Relaxed structures from a DFT study of P at the (10-13)[1-210] symmetric tilt grain boundary in hcp Ru

They can include metastable forms and reference structures, such as a clean host or a free molecule. Learned potentials proposed many of the starting structures, and made any amorphous part.

A periodic cell (PRu131), relaxed in r2SCAN with the first 18 atoms held:
132
Lattice="8.1123 0 0 4.0562 8.2173 0 0 0 26.9493" pbc="T T T"
Ru 2.028 3.546 0
Ru 4.732 3.546 0
Ru 7.436 3.546 0
Ru 4.732 7.315 0
Ru 7.436 7.315 0
Ru 10.14 7.315 0
Ru 2.028 1.068 1.256
Ru 4.732 1.068 1.256
Ru 7.436 1.068 1.256
Ru 3.38 5.482 1.331
Ru 6.084 5.482 1.331
Ru 8.788 5.482 1.331
Ru 3.38 5.482 25.618
Ru 6.084 5.482 25.618
Ru 8.788 5.482 25.618
Ru 2.028 1.068 25.694
Ru 4.732 1.068 25.694
Ru 7.436 1.068 25.694
Ru 3.378 3.077 2.324
Ru 6.082 3.08 2.323
Ru 8.787 3.08 2.323
Ru 4.733 7.537 2.618
Ru 7.436 7.537 2.618
Ru 10.14 7.537 2.618
Ru 4.732 5.097 3.575
Ru 7.436 5.098 3.575
Ru 10.138 5.097 3.575
Ru 2.028 1.341 3.84
Ru 4.732 1.341 3.84
Ru 7.437 1.34 3.843
Ru 6.084 7.101 4.819
Ru 8.787 7.101 4.819
Ru 11.491 7.102 4.817
Ru 3.381 3.337 5
Ru 6.085 3.335 5.001
Ru 8.788 3.335 5
Ru 0.676 0.892 6.035
Ru 3.379 0.888 6.039
Ru 6.083 0.892 6.034
Ru 4.731 5.329 6.223
Ru 7.437 5.324 6.237
Ru 10.141 5.329 6.223
Ru 2.027 2.892 7.247
Ru 4.733 2.892 7.247
Ru 7.436 2.889 7.247
Ru 6.086 7.326 7.445
Ru 8.789 7.326 7.444
Ru 11.494 7.326 7.44
Ru 3.38 4.883 8.471
Ru 6.082 4.88 8.474
Ru 8.79 4.88 8.475
Ru 0.677 1.113 8.66
Ru 3.381 1.116 8.659
Ru 6.085 1.113 8.66
Ru 4.733 6.876 9.635
Ru 7.436 6.884 9.642
Ru 10.14 6.876 9.635
Ru 2.03 3.122 9.892
Ru 4.732 3.121 9.892
Ru 7.437 3.112 9.896
Ru 2.031 0.684 10.867
Ru 4.731 0.683 10.867
Ru 7.437 0.677 10.861
Ru 6.096 5.157 11.141
Ru 8.78 5.156 11.14
Ru 3.382 5.128 11.155
Ru 3.38 2.733 12.139
Ru 6.088 2.72 12.132
Ru 8.784 2.719 12.132
Ru 4.738 7.145 12.222
Ru 7.437 7.132 12.231
Ru 10.137 7.145 12.222
Ru 2.018 0.913 13.475
Ru 4.746 0.913 13.475
Ru 7.437 0.896 13.473
P 7.44 4.394 13.476
Ru 4.668 4.688 13.475
Ru 10.202 4.687 13.475
Ru 4.737 7.146 14.729
Ru 7.436 7.135 14.72
Ru 10.136 7.146 14.728
Ru 3.381 2.731 14.813
Ru 6.089 2.718 14.818
Ru 8.784 2.717 14.818
Ru 3.381 5.128 15.795
Ru 6.095 5.158 15.807
Ru 8.78 5.156 15.809
Ru 2.031 0.684 16.083
Ru 4.731 0.684 16.083
Ru 7.437 0.678 16.089
Ru 2.03 3.122 17.058
Ru 4.731 3.122 17.058
Ru 7.437 3.112 17.053
Ru 4.733 6.873 17.314
Ru 7.437 6.884 17.307
Ru 10.14 6.874 17.314
Ru 0.676 1.113 18.29
Ru 3.381 1.115 18.291
Ru 6.085 1.112 18.29
Ru 3.38 4.882 18.479
Ru 6.081 4.879 18.476
Ru 8.79 4.879 18.477
Ru 6.086 7.326 19.505
Ru 8.788 7.326 19.504
Ru 11.493 7.327 19.509
Ru 2.027 2.89 19.703
Ru 4.734 2.89 19.703
Ru 7.437 2.889 19.703
Ru 4.731 5.329 20.727
Ru 7.436 5.324 20.713
Ru 10.141 5.329 20.727
Ru 0.676 0.891 20.916
Ru 3.379 0.887 20.912
Ru 6.082 0.891 20.917
Ru 3.381 3.338 21.95
Ru 6.085 3.336 21.949
Ru 8.789 3.336 21.949
Ru 6.084 7.1 22.131
Ru 8.787 7.1 22.131
Ru 11.492 7.101 22.133
Ru 2.028 1.342 23.109
Ru 4.732 1.342 23.11
Ru 7.436 1.341 23.107
Ru 4.732 5.097 23.375
Ru 7.436 5.097 23.375
Ru 10.139 5.097 23.375
Ru 4.732 7.537 24.331
Ru 7.436 7.537 24.331
Ru 10.14 7.537 24.331
Ru 3.378 3.078 24.625
Ru 6.082 3.08 24.628
Ru 8.787 3.08 24.627

A slab (PRu132), relaxed in r2SCAN with the first 18 atoms held:
133
Lattice="8.1123 0 0 4.0562 8.2173 0 0 0 38.53" pbc="T T F"
Ru 3.381 5.483 18.54
Ru 6.085 5.483 18.54
Ru 8.789 5.483 18.54
Ru 2.029 1.065 18.611
Ru 4.733 1.065 18.611
Ru 7.437 1.065 18.611
Ru 2.029 3.547 19.868
Ru 4.733 3.547 19.868
Ru 7.437 3.547 19.868
Ru 4.733 7.319 19.875
Ru 7.437 7.319 19.875
Ru 10.141 7.319 19.875
Ru 2.029 1.07 21.126
Ru 4.733 1.07 21.126
Ru 7.437 1.07 21.126
Ru 3.381 5.483 21.204
Ru 6.085 5.483 21.204
Ru 8.789 5.483 21.204
P 8.786 6.521 5.76
Ru 4.732 0.828 6.435
Ru 2.004 0.909 6.495
Ru 7.458 0.909 6.495
Ru 4.729 4.661 6.688
Ru 7.441 4.688 6.655
Ru 10.13 4.692 6.655
Ru 7.395 7.149 7.588
Ru 4.73 7.18 7.552
Ru 10.177 7.151 7.589
Ru 3.397 2.701 7.704
Ru 6.063 2.702 7.703
Ru 8.787 2.72 7.689
Ru 3.376 5.11 8.776
Ru 6.085 5.109 8.776
Ru 8.786 5.116 8.789
Ru 2.01 0.677 9.001
Ru 4.73 0.673 8.976
Ru 7.451 0.677 9.001
Ru 2.032 3.122 9.986
Ru 4.729 3.115 9.989
Ru 7.428 3.123 9.986
Ru 4.73 6.903 10.198
Ru 7.429 6.895 10.2
Ru 10.143 6.895 10.2
Ru 0.675 1.12 11.217
Ru 3.38 1.12 11.205
Ru 6.081 1.121 11.204
Ru 3.377 4.878 11.401
Ru 6.081 4.878 11.401
Ru 8.786 4.877 11.395
Ru 6.082 7.316 12.407
Ru 8.787 7.321 12.416
Ru 11.491 7.316 12.407
Ru 2.027 2.891 12.628
Ru 4.73 2.893 12.634
Ru 7.433 2.891 12.628
Ru 4.731 5.338 13.647
Ru 7.436 5.337 13.646
Ru 10.138 5.337 13.647
Ru 0.674 0.892 13.84
Ru 3.378 0.892 13.836
Ru 6.083 0.892 13.836
Ru 3.379 3.335 14.867
Ru 6.084 3.335 14.867
Ru 8.788 3.335 14.868
Ru 6.082 7.103 15.046
Ru 8.787 7.102 15.044
Ru 11.492 7.103 15.046
Ru 2.028 1.337 16.026
Ru 4.732 1.339 16.027
Ru 7.435 1.337 16.026
Ru 4.731 5.097 16.298
Ru 7.436 5.095 16.296
Ru 10.139 5.094 16.296
Ru 4.732 7.537 17.251
Ru 7.437 7.535 17.251
Ru 10.141 7.536 17.25
Ru 3.378 3.082 17.548
Ru 6.083 3.082 17.549
Ru 8.787 3.081 17.548
Ru 3.379 3.079 22.198
Ru 6.083 3.079 22.198
Ru 8.788 3.079 22.199
Ru 4.733 7.539 22.492
Ru 7.437 7.539 22.492
Ru 10.141 7.539 22.492
Ru 4.733 5.105 23.445
Ru 7.437 5.105 23.445
Ru 10.141 5.105 23.445
Ru 2.029 1.347 23.71
Ru 4.733 1.347 23.71
Ru 7.437 1.347 23.71
Ru 6.085 7.111 24.687
Ru 8.789 7.111 24.687
Ru 11.493 7.111 24.687
Ru 3.381 3.346 24.869
Ru 6.085 3.346 24.869
Ru 8.79 3.346 24.869
Ru 0.676 0.89 25.908
Ru 3.38 0.89 25.908
Ru 6.084 0.89 25.908
Ru 4.733 5.325 26.106
Ru 7.437 5.326 26.106
Ru 10.141 5.326 26.106
Ru 2.029 2.884 27.114
Ru 4.733 2.884 27.114
Ru 7.437 2.884 27.114
Ru 6.085 7.334 27.325
Ru 8.79 7.333 27.325
Ru 11.494 7.334 27.325
Ru 3.381 4.899 28.335
Ru 6.085 4.899 28.335
Ru 8.789 4.899 28.335
Ru 0.676 1.122 28.538
Ru 3.381 1.122 28.538
Ru 6.085 1.122 28.538
Ru 4.733 6.874 29.541
Ru 7.437 6.874 29.541
Ru 10.142 6.874 29.541
Ru 2.029 3.13 29.727
Ru 4.733 3.13 29.727
Ru 7.438 3.13 29.727
Ru 2.03 0.728 30.81
Ru 4.734 0.728 30.81
Ru 7.439 0.728 30.81
Ru 3.381 5.178 30.995
Ru 6.085 5.178 30.995
Ru 8.789 5.178 30.995
Ru 3.381 2.687 31.821
Ru 6.085 2.687 31.821
Ru 8.789 2.687 31.822
Ru 4.734 7.118 32.034
Ru 7.439 7.118 32.034
Ru 10.143 7.118 32.034

A slab (PRu132), relaxed in r2SCAN with the first 18 atoms held:
133
Lattice="8.1123 0 0 4.0562 8.2173 0 0 0 38.53" pbc="T T F"
Ru 3.381 5.483 18.54
Ru 6.085 5.483 18.54
Ru 8.789 5.483 18.54
Ru 2.029 1.065 18.611
Ru 4.733 1.065 18.611
Ru 7.437 1.065 18.611
Ru 2.029 3.547 19.868
Ru 4.733 3.547 19.868
Ru 7.437 3.547 19.868
Ru 4.733 7.319 19.875
Ru 7.437 7.319 19.875
Ru 10.141 7.319 19.875
Ru 2.029 1.07 21.126
Ru 4.733 1.07 21.126
Ru 7.437 1.07 21.126
Ru 3.381 5.483 21.204
Ru 6.085 5.483 21.204
Ru 8.789 5.483 21.204
Ru 2.026 0.896 6.494
Ru 4.73 0.896 6.494
Ru 7.434 0.896 6.494
Ru 4.728 4.679 6.703
Ru 7.432 4.679 6.703
Ru 10.136 4.679 6.703
Ru 4.728 7.172 7.528
Ru 7.432 7.172 7.528
Ru 10.137 7.172 7.529
Ru 3.377 2.722 7.716
Ru 6.081 2.722 7.716
Ru 8.786 2.722 7.716
Ru 3.377 5.124 8.795
Ru 6.081 5.124 8.795
Ru 8.785 5.124 8.795
Ru 2.025 0.653 8.986
Ru 4.729 0.653 8.986
Ru 7.433 0.653 8.986
Ru 2.024 3.12 9.994
Ru 4.728 3.12 9.995
Ru 7.432 3.12 9.995
Ru 4.729 6.899 10.191
Ru 7.433 6.899 10.191
Ru 10.137 6.899 10.191
Ru 0.673 1.119 11.207
Ru 3.377 1.119 11.207
Ru 6.081 1.119 11.207
Ru 3.377 4.875 11.407
Ru 6.081 4.875 11.407
Ru 8.785 4.875 11.407
Ru 6.082 7.315 12.407
Ru 8.786 7.315 12.407
Ru 11.49 7.315 12.407
Ru 2.025 2.891 12.632
Ru 4.729 2.891 12.632
Ru 7.433 2.891 12.632
Ru 4.73 5.337 13.649
Ru 7.434 5.337 13.649
Ru 10.138 5.337 13.649
Ru 0.674 0.89 13.834
Ru 3.378 0.89 13.834
Ru 6.082 0.89 13.834
Ru 3.379 3.335 14.869
Ru 6.083 3.335 14.869
Ru 8.787 3.335 14.869
Ru 6.082 7.104 15.047
Ru 8.786 7.103 15.047
Ru 11.49 7.104 15.047
Ru 2.027 1.337 16.025
Ru 4.731 1.337 16.025
Ru 7.435 1.337 16.025
Ru 4.731 5.095 16.297
Ru 7.435 5.095 16.297
Ru 10.139 5.095 16.297
Ru 4.732 7.535 17.25
Ru 7.436 7.536 17.25
Ru 10.14 7.536 17.25
Ru 3.379 3.081 17.549
Ru 6.083 3.081 17.55
Ru 8.786 3.081 17.549
Ru 3.379 3.079 22.2
Ru 6.083 3.081 22.199
Ru 8.788 3.079 22.2
Ru 4.733 7.538 22.493
Ru 7.437 7.538 22.493
Ru 10.141 7.54 22.491
Ru 4.732 5.105 23.445
Ru 7.437 5.105 23.445
Ru 10.141 5.104 23.448
Ru 2.029 1.347 23.707
Ru 4.734 1.347 23.708
Ru 7.436 1.347 23.707
Ru 6.085 7.114 24.69
Ru 8.79 7.108 24.693
Ru 11.493 7.108 24.693
Ru 3.382 3.345 24.873
Ru 6.085 3.345 24.868
Ru 8.789 3.345 24.873
Ru 0.676 0.889 25.9
Ru 3.381 0.889 25.9
Ru 6.084 0.89 25.903
Ru 4.734 5.328 26.112
Ru 7.437 5.328 26.111
Ru 10.142 5.325 26.106
Ru 2.028 2.889 27.124
Ru 4.734 2.896 27.107
Ru 7.437 2.896 27.107
Ru 6.086 7.338 27.328
Ru 8.788 7.33 27.327
Ru 11.496 7.329 27.327
Ru 3.381 4.888 28.347
Ru 8.79 4.888 28.347
Ru 6.085 4.906 28.357
Ru 0.653 1.119 28.512
Ru 3.405 1.119 28.512
Ru 6.085 1.127 28.536
Ru 10.142 6.867 29.55
Ru 4.726 6.875 29.566
Ru 7.445 6.875 29.567
Ru 4.732 3.126 29.732
Ru 7.439 3.127 29.733
Ru 2.028 3.139 29.763
Ru 2.03 0.693 30.662
Ru 4.763 0.728 30.778
Ru 7.409 0.726 30.779
Ru 3.378 5.161 31.006
Ru 6.086 5.204 31.05
Ru 8.794 5.161 31.004
Ru 6.084 2.708 31.827
Ru 3.405 2.641 31.887
Ru 8.765 2.64 31.888
Ru 10.142 7.111 32.035
Ru 4.732 7.158 32.087
Ru 7.439 7.159 32.087
P 2.026 0.868 32.959

A slab (PRu131), relaxed in r2SCAN with the first 18 atoms held:
132
Lattice="8.1123 0 0 4.0562 8.2173 0 0 0 38.53" pbc="T T F"
Ru 3.381 5.483 18.54
Ru 6.085 5.483 18.54
Ru 8.789 5.483 18.54
Ru 2.029 1.065 18.611
Ru 4.733 1.065 18.611
Ru 7.437 1.065 18.611
Ru 2.029 3.547 19.868
Ru 4.733 3.547 19.868
Ru 7.437 3.547 19.868
Ru 4.733 7.319 19.875
Ru 7.437 7.319 19.875
Ru 10.141 7.319 19.875
Ru 2.029 1.07 21.126
Ru 4.733 1.07 21.126
Ru 7.437 1.07 21.126
Ru 3.381 5.483 21.204
Ru 6.085 5.483 21.204
Ru 8.789 5.483 21.204
Ru 2.021 0.898 6.494
Ru 4.725 0.898 6.494
Ru 7.429 0.898 6.494
Ru 4.723 4.681 6.703
Ru 7.427 4.681 6.703
Ru 10.131 4.681 6.703
Ru 4.724 7.174 7.528
Ru 7.428 7.174 7.528
Ru 10.132 7.174 7.528
Ru 3.373 2.724 7.716
Ru 6.077 2.724 7.716
Ru 8.781 2.724 7.716
Ru 3.372 5.126 8.795
Ru 6.076 5.126 8.795
Ru 8.78 5.126 8.795
Ru 2.02 0.654 8.986
Ru 4.724 0.654 8.986
Ru 7.428 0.655 8.986
Ru 2.02 3.122 9.994
Ru 4.724 3.122 9.994
Ru 7.428 3.122 9.994
Ru 4.725 6.9 10.191
Ru 7.429 6.9 10.191
Ru 10.133 6.9 10.191
Ru 0.669 1.12 11.207
Ru 3.373 1.12 11.207
Ru 6.077 1.12 11.207
Ru 3.373 4.877 11.407
Ru 6.077 4.877 11.407
Ru 8.781 4.877 11.407
Ru 6.078 7.316 12.406
Ru 8.782 7.316 12.406
Ru 11.486 7.316 12.407
Ru 2.021 2.892 12.632
Ru 4.726 2.892 12.632
Ru 7.429 2.892 12.632
Ru 4.727 5.339 13.649
Ru 7.431 5.338 13.649
Ru 10.135 5.339 13.649
Ru 0.671 0.892 13.835
Ru 3.375 0.892 13.835
Ru 6.079 0.892 13.835
Ru 3.376 3.336 14.869
Ru 6.081 3.336 14.869
Ru 8.785 3.336 14.869
Ru 6.079 7.104 15.047
Ru 8.784 7.104 15.047
Ru 11.488 7.105 15.047
Ru 2.025 1.337 16.025
Ru 4.729 1.337 16.025
Ru 7.433 1.338 16.025
Ru 4.729 5.095 16.297
Ru 7.434 5.096 16.297
Ru 10.138 5.095 16.297
Ru 4.731 7.536 17.25
Ru 7.435 7.536 17.25
Ru 10.139 7.536 17.25
Ru 3.378 3.081 17.549
Ru 6.082 3.081 17.549
Ru 8.786 3.081 17.549
Ru 3.379 3.082 22.195
Ru 6.083 3.08 22.198
Ru 8.787 3.08 22.198
Ru 4.732 7.54 22.491
Ru 7.437 7.54 22.491
Ru 10.141 7.54 22.491
Ru 4.731 5.106 23.445
Ru 7.436 5.105 23.447
Ru 10.141 5.106 23.445
Ru 2.027 1.349 23.709
Ru 4.733 1.349 23.709
Ru 7.436 1.348 23.712
Ru 6.084 7.111 24.682
Ru 8.788 7.11 24.682
Ru 11.492 7.112 24.69
Ru 3.38 3.342 24.875
Ru 6.085 3.347 24.871
Ru 8.788 3.347 24.871
Ru 0.672 0.89 25.911
Ru 3.379 0.898 25.905
Ru 6.087 0.89 25.911
Ru 4.734 5.329 26.104
Ru 7.436 5.328 26.109
Ru 10.138 5.328 26.104
Ru 2.028 2.886 27.119
Ru 4.73 2.886 27.119
Ru 7.436 2.882 27.122
Ru 6.072 7.34 27.304
Ru 8.801 7.34 27.304
Ru 11.492 7.335 27.334
Ru 3.379 4.894 28.339
Ru 6.085 4.905 28.342
Ru 8.786 4.904 28.342
Ru 0.683 1.119 28.545
Ru 3.379 1.127 28.541
Ru 6.076 1.119 28.544
Ru 4.737 6.878 29.536
Ru 7.435 6.893 29.492
Ru 10.135 6.878 29.536
Ru 2.018 3.139 29.737
Ru 4.741 3.141 29.738
Ru 7.435 3.127 29.748
Ru 2.051 0.736 30.81
Ru 4.708 0.737 30.809
Ru 7.436 0.725 30.817
Ru 6.072 5.135 30.963
Ru 8.799 5.137 30.963
Ru 3.379 5.19 31.011
Ru 3.379 2.728 31.826
Ru 6.086 2.666 31.845
Ru 8.783 2.668 31.845
P 7.438 7.045 31.853
Ru 4.689 7.121 32.049
Ru 10.181 7.121 32.049
